Relaxed structures: Y3InP4

In Y3InP4, every In atom was replaced by Al, Sc, Ga or Tl. Each began in the structure of Y3InP4, and the atoms and the lattice relaxed within its symmetry.

Y3InP4 (Pm-3m), relaxed in LDA (CP2K):
{"group": "Pm-3m", "cell": {"a": 5.55}, "sites": [["In", "1b", 0.5, 0.5, 0.5], ["P", "1a", 0, 0, 0], ["P", "3c", 0, 0.5, 0.5], ["Y", "3d", 0, 0, 0.5]]}

Y3AlP4 (Pm-3m), unstable to distortion according to a learned potential, relaxed in PBEsol (VASP):
{"group": "Pm-3m", "cell": {"a": 5.519}, "sites": [["Al", "1b", 0.5, 0.5, 0.5], ["P", "1a", 0, 0, 0], ["P", "3c", 0, 0.5, 0.5], ["Y", "3d", 0, 0, 0.5]]}

Y3GaP4 (Pm-3m), unstable to distortion according to a learned potential, relaxed in PBEsol (VASP):
{"group": "Pm-3m", "cell": {"a": 5.544}, "sites": [["Ga", "1b", 0.5, 0.5, 0.5], ["P", "1a", 0, 0, 0], ["P", "3c", 0, 0.5, 0.5], ["Y", "3d", 0, 0, 0.5]]}

Y3TlP4 (Pm-3m), relaxed in LDA (CP2K):
{"group": "Pm-3m", "cell": {"a": 5.584}, "sites": [["P", "1a", 0, 0, 0], ["P", "3c", 0, 0.5, 0.5], ["Tl", "1b", 0.5, 0.5, 0.5], ["Y", "3d", 0, 0, 0.5]]}

Y3GaP4 (Pm-3m), held on the lattice of Y3InP4, relaxed in r2SCAN (VASP):
{"group": "Pm-3m", "cell": {"a": 5.665}, "sites": [["Ga", "1b", 0.5, 0.5, 0.5], ["P", "1a", 0, 0, 0], ["P", "3c", 0, 0.5, 0.5], ["Y", "3d", 0, 0, 0.5]]}

Y3GaP4 (Pm-3m), held on the lattice of Y3InP4, relaxed in PBEsol (VASP):
{"group": "Pm-3m", "cell": {"a": 5.599}, "sites": [["Ga", "1b", 0.5, 0.5, 0.5], ["P", "1a", 0, 0, 0], ["P", "3c", 0, 0.5, 0.5], ["Y", "3d", 0, 0, 0.5]]}
